Relaxed crystal structures

Sr2PbTeO6 (C2/m), relaxed in r2SCAN:
{"group": "C2/m", "cell": {"a": 10.188, "b": 5.926, "c": 6.052, "beta": 123.36}, "sites": [["Sr", "4i", 0.2439, 0, 0.7256], ["Pb", "2a", 0, 0, 0], ["Te", "2d", 0, 0.5, 0.5], ["O", "4i", 0.2896, 0, 0.1784], ["O", "8j", 0.0657, 0.2709, 0.3523]]}
